Relaxed crystal structures

AgGaS2 (I-42d), relaxed in r2SCANh:
{"group": "I-42d", "cell": {"a": 5.756, "c": 10.383}, "sites": [["Ag", "4a", 0, 0, 0], ["Ga", "4b", 0, 0, 0.5], ["S", "8d", 0.2908, 0.25, 0.125]]}

AuGaS2 (Ibam), relaxed in r2SCANh:
{"group": "Ibam", "cell": {"a": 6.46, "b": 9.17, "c": 6.12}, "sites": [["Ga", "4a", 0, 0, 0.25], ["Au", "4d", 0.5, 0, 0], ["S", "8j", 0.1913, 0.1309, 0]]}

NaAuGa2S4 (Cm), relaxed in r2SCANh:
{"group": "Cm", "cell": {"a": 10.633, "b": 6.101, "c": 6.801, "beta": 123.19}, "sites": [["Ga", "4b", 0, 0.257, 0], ["Au", "2a", -0.0062, 0, 0.4904], ["Na", "2a", 0.0616, 0.5, 0.5206], ["S", "2a", 0.1219, 0, 0.3037], ["S", "2a", 0.8785, 0, 0.6971], ["S", "2a", 0.1518, 0.5, 0.9772], ["S", "2a", 0.8552, 0.5, 0.0409]]}

NaAu3Ga4S8 (Pbam), relaxed in r2SCANh:
{"group": "Pbam", "cell": {"a": 6.683, "b": 8.718, "c": 12.256}, "sites": [["Na", "2a", 0, 0, 0], ["Au", "2b", 0, 0, 0.5], ["Au", "4e", 0, 0, 0.2562], ["Ga", "4f", 0, 0.5, 0.1209], ["Ga", "4f", 0, 0.5, 0.374], ["S", "4g", 0.1525, 0.342, 0], ["S", "4h", 0.193, 0.3696, 0.5], ["S", "8i", 0.1958, 0.6279, 0.2493]]}

AgAuGa2S4 (Pbam), relaxed in r2SCANh:
{"group": "Pbam", "cell": {"a": 6.595, "b": 8.791, "c": 6.084}, "sites": [["Ag", "2a", 0, 0, 0], ["Au", "2b", 0, 0, 0.5], ["Ga", "4f", 0, 0.5, 0.247], ["S", "4g", 0.1808, 0.3587, 0], ["S", "4h", 0.1946, 0.6311, 0.5]]}

NaAu3Ga2Al2S8 (Pbam), relaxed in r2SCANh:
{"group": "Pbam", "cell": {"a": 6.672, "b": 8.764, "c": 12.154}, "sites": [["Na", "2a", 0, 0, 0], ["Au", "2b", 0, 0, 0.5], ["Au", "4e", 0, 0, 0.2543], ["Al", "4f", 0, 0.5, 0.1195], ["Ga", "4f", 0, 0.5, 0.373], ["S", "4g", 0.1512, 0.3437, 0], ["S", "4h", 0.1929, 0.37, 0.5], ["S", "8i", 0.1948, 0.6273, 0.247]]}

Au2GaAlS4 (P2/m), relaxed in r2SCANh:
{"group": "P2/m", "cell": {"a": 6.186, "b": 3.566, "c": 7.431, "beta": 106.01}, "sites": [["Ga", "1a", 0, 0, 0], ["Al", "1e", 0.5, 0.5, 0], ["Au", "1g", 0.5, 0, 0.5], ["Au", "1f", 0, 0.5, 0.5], ["S", "2m", 0.3966, 0, 0.1786], ["S", "2n", 0.889, 0.5, 0.1792]]}

LiAu3Ga4S8 (Pmc21), relaxed in r2SCANh:
{"group": "Pmc2_1", "cell": {"a": 12.22, "b": 6.499, "c": 8.874}, "sites": [["Ga", "4c", 0.1217, 0.2362, 0], ["Ga", "4c", 0.3739, 0.2458, -0.0011], ["Li", "2a", 0, 0.6953, 0.0866], ["Au", "4c", 0.2521, 0.7427, -0.0006], ["Au", "2b", 0.5, 0.7462, -0.0002], ["S", "2a", 0, 0.0584, 0.1404], ["S", "2a", 0, 0.4384, 0.8716], ["S", "4c", 0.2481, 0.4362, 0.1324], ["S", "4c", 0.2497, 0.0504, 0.8661], ["S", "2b", 0.5, 0.0553, 0.1327], ["S", "2b", 0.5, 0.438, 0.8661]]}

RbAu3Ga4S8 (Pbam), relaxed in r2SCANh:
{"group": "Pbam", "cell": {"a": 6.797, "b": 9.462, "c": 12.383}, "sites": [["Rb", "2a", 0, 0, 0], ["Au", "2b", 0, 0, 0.5], ["Au", "4e", 0, 0, 0.2642], ["Ga", "4f", 0, 0.5, 0.1213], ["Ga", "4f", 0, 0.5, 0.3749], ["S", "4g", 0.104, 0.3383, 0], ["S", "4h", 0.1937, 0.3823, 0.5], ["S", "8i", 0.1976, 0.6127, 0.251]]}

NaAu3Ga4S8 (P1), relaxed in r2SCANh:
{"group": "P1", "cell": {"a": 6.614, "b": 6.247, "c": 12.224, "alpha": 60.63, "beta": 90.35, "gamma": 119.22}, "sites": [["Na", "1a", 0.5145, 0.144, 0.964], ["Au", "1a", 0.4965, 0.0404, 0.2432], ["Au", "1a", 0.4981, 0.0305, 0.4902], ["Au", "1a", 0.4903, 0.0115, 0.7397], ["Ga", "1a", -0.0103, 0.029, 0.112], ["Ga", "1a", -0.0043, 0.0354, 0.3622], ["Ga", "1a", 0.002, 0.0273, 0.6161], ["Ga", "1a", -0.0032, 0.0214, 0.8718], ["S", "1a", 0.979, 0.3288, 0.9121], ["S", "1a", 0.0294, 0.7376, 0.0667], ["S", "1a", 0.3051, 0.2912, 0.1741], ["S", "1a", 0.3112, 0.275, 0.6812], ["S", "1a", 0.6893, 0.7695, 0.8044], ["S", "1a", 0.6806, 0.7817, 0.3016], ["S", "1a", 0.9233, 0.2865, 0.4286], ["S", "1a", 0.0729, 0.7746, 0.5513]]}

NaAu3Ga4S8 (C2), relaxed in r2SCANh:
{"group": "C2", "cell": {"a": 11.391, "b": 6.088, "c": 26.185, "beta": 123.56}, "sites": [["Na", "4c", 0.1914, 0.25, 0.0458], ["Au", "4c", 0.0159, -0.0139, 0.2571], ["Au", "4c", 0.0203, 0.489, 0.2582], ["Au", "2b", 0, -0.0123, 0.5], ["Au", "2b", 0, 0.4877, 0.5], ["Ga", "4c", 0.0383, 0.2406, 0.1393], ["Ga", "4c", 0.0479, 0.7407, 0.1396], ["Ga", "4c", 0.0098, 0.238, 0.3791], ["Ga", "4c", 0.0099, 0.7375, 0.3791], ["S", "4c", 0.1672, -0.0028, 0.1248], ["S", "4c", 0.9045, -0.0153, 0.1509], ["S", "4c", 0.1586, 0.4894, 0.2179], ["S", "4c", 0.9238, 0.4911, 0.0614], ["S", "4c", 0.1388, -0.0121, 0.3635], ["S", "4c", 0.8794, -0.0123, 0.3937], ["S", "4c", 0.1335, 0.4877, 0.4574], ["S", "4c", 0.8871, 0.4876, 0.301]]}

NaAu3Ga4S8 (P2), relaxed in r2SCANh:
{"group": "P2", "cell": {"a": 5.908, "b": 10.486, "c": 5.805, "beta": 94.32}, "sites": [["Na", "1a", 0, 0, 0], ["Au", "1d", 0.5, 0.5915, 0.5], ["Au", "1c", 0.5, 0.3391, 0], ["Au", "1b", 0, 0.8448, 0.5], ["Ga", "1a", 0, 0.5007, 0], ["Ga", "1d", 0.5, 0.0273, 0.5], ["Ga", "1c", 0.5, 0.7508, 0], ["Ga", "1b", 0, 0.2522, 0.5], ["S", "2e", 0.2501, 0.1507, 0.2901], ["S", "2e", 0.6846, 0.8959, 0.2526], ["S", "2e", 0.763, 0.6481, 0.8018], ["S", "2e", 0.1995, 0.3971, 0.7391]]}

AuGaS2 (Fdd2), relaxed in r2SCANh:
{"group": "Fdd2", "cell": {"a": 7.907, "b": 8.156, "c": 10.915}, "sites": [["Au", "8a", 0, 0, 0], ["Ga", "8a", 0, 0, 0.4107], ["S", "16b", 0.0331, 0.2624, 0.8039]]}
